Relaxed surfaces of BeCdGe2P4 (I-4)

Miller indices refer to the conventional cell with roughly a = 5.5 Å, c = 10.8 Å. A slab's termination, or an adsorbate's site, needn't be the most stable one. Unless it was free, the lattice is the bulk crystal's, which may come from another functional.

A (211) slab (5 Be, 5 Cd, 10 Ge and 20 P atoms), relaxed in r2SCAN+rVV10 with the first 14 atoms held:
40
Lattice="6.5859 0 0 -0.1221 10.1126 0 0 0 25.782" pbc="T T F"
Cd 5.407 5.043 10.899
P 6.416 0.753 11.094
Be 4.35 1.429 11.491
P 5.402 7.318 11.924
Ge 3.171 7.928 12.083
P 4.278 3.428 12.431
Ge 2.114 4.315 12.675
P 3.296 10.101 12.883
Cd 1.057 0.701 13.266
P 1.944 6.524 13.461
Be 6.464 7.2 13.858
P 1.053 2.977 14.291
Ge 5.407 3.587 14.45
P 6.392 9.199 14.798
P 0.817 4.977 7.428
P 0.124 2.863 7.621
Ge 4.19 2.928 7.665
Ge 5.657 6.242 8.066
P 5.779 8.537 8.073
P 3.944 5.031 8.774
Cd 3.491 9.332 8.774
Be 1.968 5.658 9.237
P 3.36 1.568 9.557
Ge 1.099 2.176 9.669
P 2.005 7.732 10.04
Ge 6.461 8.675 10.304
P 1.162 4.266 10.637
Ge 4.248 10.097 14.979
P 5.465 5.766 15.243
Cd 3.027 6.283 15.737
P 4.082 2.207 15.835
Be 1.977 2.844 16.278
P 3.124 8.755 16.522
Ge 0.901 9.46 16.9
Ge 0.348 5.887 17.028
Cd 5.775 2.027 17.567
P 2.077 4.639 17.559
Be 4.713 8.23 17.653
P 1.459 1.374 17.914
P -0.003 7.782 18.351

A (116) slab (7 Be, 7 Cd, 14 Ge and 28 P atoms), relaxed in r2SCAN+rVV10 with the first 22 atoms held:
56
Lattice="7.6749 0 0 0 12.6958 0 0 0 25.6113" pbc="T T F"
P 0.111 3.556 10.546
P 3.727 3.403 10.617
Be 0 5.736 10.885
Ge 3.837 5.736 10.885
Cd 1.919 12.084 10.885
Ge 5.756 12.084 10.885
P 1.834 6.354 11.95
P 5.841 6.153 12.043
P 3.948 0.076 12.164
P 7.564 12.619 12.235
Ge 0 2.256 12.502
Be 3.837 2.256 12.502
Ge 1.919 8.604 12.502
Cd 5.756 8.604 12.502
P 5.672 2.874 13.568
P 2.003 2.673 13.661
P 0.111 9.292 13.781
P 3.727 9.139 13.853
Cd 1.919 5.125 14.12
Ge 5.756 5.125 14.12
Be 0 11.473 14.12
Ge 3.837 11.473 14.12
P 1.927 3.619 6.984
P 2.98 10.231 7.421
P 0.748 10.387 7.36
Cd 2.054 5.902 7.789
Be 0.09 12.264 8.119
Ge 5.833 5.722 8.241
Ge 3.605 12.257 8.199
P 5.781 0.413 8.713
P 1.741 0.744 8.706
P 7.667 6.892 8.937
P 4.023 7.033 8.922
Ge 1.934 3.047 9.129
Cd 5.746 2.984 9.141
Ge 0.059 9.217 9.282
Be 3.782 9.189 9.281
P 5.667 9.841 10.281
P 2.026 9.621 10.487
P 3.993 5.979 15.254
P 5.844 11.912 15.306
P 1.817 12.134 15.308
P 7.532 5.699 15.403
Ge 0.004 7.978 15.713
Be 3.876 8.038 15.759
Ge 1.856 1.804 15.861
Cd 5.821 1.829 15.903
Ge 5.072 10.444 16.909
Be 0.524 4.559 17.012
Ge 3.346 4.648 16.974
P 1.997 7.892 16.979
P 5.805 8.359 17.062
Cd 2.417 10.451 17.13
P 3.703 2.432 17.198
P 0.18 2.485 17.219
P 1.854 5.948 18.12

A (125) slab (7 Be, 7 Cd, 14 Ge and 28 P atoms), relaxed in r2SCAN+rVV10 with the first 20 atoms held:
56
Lattice="10.1133 0 0 2.8327 9.7085 0 0 0 25.2472" pbc="T T F"
Ge 2.753 3.582 10.832
P 7.173 7.711 11.029
Cd 4.898 6.706 11.234
P 6.208 1.029 11.38
Be 4.209 0.123 11.635
Ge 6.354 3.248 12.036
P 8.525 4.062 12.007
P 10.709 7.108 12.124
Ge 8.498 6.373 12.438
P 10.085 0.794 12.635
Cd 10.643 9.498 12.839
P 1.84 3.82 12.986
Be 9.954 2.914 13.241
Ge 1.985 6.039 13.642
P 4.157 6.853 13.612
P 3.508 0.191 13.729
Ge 4.13 9.164 14.043
P 5.717 3.585 14.241
Cd 3.441 2.581 14.445
P 7.585 6.611 14.591
P 5.257 5.454 7.251
P 6.487 8.67 7.39
P 6.176 2.102 7.57
Ge 3.295 4.012 7.598
P 7.405 5.215 7.956
Cd 3.868 1.33 8.134
Ge 4.78 7.51 8.254
P 10.067 8.097 8.562
P 9.295 1.441 8.748
Be 5.864 3.843 8.751
Ge 7.868 7.396 8.797
Ge 7.111 0.689 9.179
P 1.651 4.875 9.24
Cd 9.345 3.826 9.538
P 3.196 7.987 9.787
Be 11.347 6.959 9.952
Ge 0.542 0.553 10.375
P 2.753 1.286 10.383
P 4.953 4.31 10.597
Be 5.619 5.659 14.791
P 7.057 0.003 15.273
Ge 7.711 8.862 15.349
P 9.292 2.793 15.38
Ge 7.025 2.35 15.689
Cd 9.242 5.204 15.771
P 11.453 6.354 15.923
Be 11.52 8.535 15.984
P 3.336 9.317 16.249
Ge 2.905 4.801 16.704
P 2.434 2.63 16.93
P 5.125 5.195 16.954
Ge 10.301 1.775 17.288
Cd 5.221 7.965 17.345
Be 4.268 1.704 17.416
P 5.904 3.161 17.639
P 7.348 9.249 17.59

A (001) slab (6 Be, 6 Cd, 12 Ge and 24 P atoms), relaxed in r2SCAN+rVV10 with the first 20 atoms held:
48
Lattice="5.427 0 0 0 10.854 0 0 0 30.4372" pbc="T T F"
P 1.495 1.338 12.542
P 3.932 4.089 12.542
P 1.495 6.765 12.542
P 3.932 9.516 12.542
Ge 2.713 0 13.992
Cd 0 2.713 13.992
Ge 2.713 5.427 13.992
Cd 0 8.14 13.992
P 4.051 1.219 15.442
P 1.376 4.208 15.442
P 4.051 6.646 15.442
P 1.376 9.635 15.442
Be 0 0 16.668
Ge 2.713 2.713 16.668
Be 0 5.427 16.668
Ge 2.713 8.14 16.668
P 1.219 1.376 17.895
P 4.208 4.051 17.895
P 1.219 6.803 17.895
P 4.208 9.478 17.895
P 3.604 3.292 7.032
P 1.854 1.935 7.083
Ge 0.008 2.653 8.524
Cd 2.542 0.125 8.666
Cd 3.006 5.06 8.662
Ge 4.764 8.77 8.868
P 4.052 6.897 10.002
P 4.167 1.435 10.083
P 1.227 3.957 10.06
P 1.268 9.314 10.061
Ge 0.019 0.001 11.349
Be 2.701 2.713 11.268
Ge 5.417 5.454 11.316
Be 2.671 8.121 11.3
Ge 0.031 2.749 19.319
Ge 5.406 8.117 19.313
Cd 2.723 0.008 19.368
Cd 2.715 5.415 19.424
P 4.218 1.497 20.768
P 1.3 9.3 20.766
P 1.281 3.873 20.935
P 4.169 6.901 20.858
Be 2.504 2.216 21.726
Be 3.059 8.596 21.722
Ge 0.706 5.913 21.983
Ge 0.052 10.83 22.067
P 1.98 0.806 23.221
P 3.54 10.018 23.218

A (121) slab (10 Be, 10 Cd, 20 Ge and 40 P atoms), relaxed in r2SCAN+rVV10 with the first 30 atoms held:
80
Lattice="10.1133 0 0 -0.159 13.1709 0 0 0 26.2148" pbc="T T F"
Be 8.657 2.219 11.017
Be 8.578 8.804 11.017
P 7.872 4.275 11.209
P 7.793 10.86 11.209
Ge 2.144 3.319 11.609
Ge 2.065 9.905 11.609
P 1.572 5.544 11.924
P 1.492 12.129 11.924
Ge 5.745 4.42 12.201
Ge 5.665 11.005 12.201
P 4.916 6.574 12.65
P 4.836 13.159 12.65
Cd 9.345 5.52 12.792
Cd 9.266 12.106 12.792
P 8.62 1.286 13.02
P 8.54 7.871 13.02
Be 2.912 0.035 13.384
Be 2.833 6.621 13.384
P 2.127 2.091 13.576
P 2.048 8.677 13.576
Ge 6.513 1.136 13.976
Ge 6.433 7.721 13.976
P 5.94 3.361 14.291
P 5.861 9.946 14.291
Ge 0 2.236 14.568
Ge -0.08 8.822 14.568
P 9.284 4.39 15.017
P 9.205 10.976 15.017
Cd 3.601 3.337 15.159
Cd 3.521 9.922 15.159
P 3.744 8.278 7.331
Ge 6.414 1.991 7.655
P 6.284 4.395 7.74
P 6.155 11.232 7.781
P 9.89 5.889 8.165
Ge 5.843 9.033 8.157
Cd 1.745 10.11 8.188
P -0.033 12.119 8.176
Cd 0.453 3.586 8.479
P 3.269 13.153 8.487
P 3.387 6.574 8.725
Be 4.554 4.793 8.927
Be 4.374 11.49 9.037
Ge 7.757 5.46 9.16
Ge 7.926 11.999 9.167
P 7.567 1.125 9.503
P 7.29 7.771 9.474
Ge 1.369 13.053 9.77
Ge 1.3 6.629 9.852
P 0.563 8.819 10.163
Cd 5.042 0.979 10.267
P 0.657 2.04 10.319
Cd 4.925 7.642 10.491
P 4.269 3.438 10.628
P 4.177 10.072 10.67
P 2.742 5.689 15.225
P 2.64 12.256 15.227
Be 7.206 4.419 15.803
Be 7.145 11.009 15.8
P 6.442 13.071 15.923
P 6.421 6.479 16.005
Ge 0.752 5.532 16.359
Ge 0.683 12.022 16.464
P 0.182 1.166 16.667
P -0.029 7.768 16.678
Ge 4.267 12.877 16.727
Ge 4.183 6.591 16.785
Cd 7.873 1.572 17.314
Cd 7.614 8.25 17.365
P 3.651 1.792 17.477
Be 1.677 2.442 17.505
P 3.427 8.718 17.507
Be 1.387 9.13 17.552
Ge 4.641 10.645 17.912
Ge 4.982 3.523 18.015
P 7.166 3.847 17.971
P 6.91 10.535 17.964
P 1.468 4.418 18.298
P 1.332 11.022 18.397
P 3.537 5.197 18.655
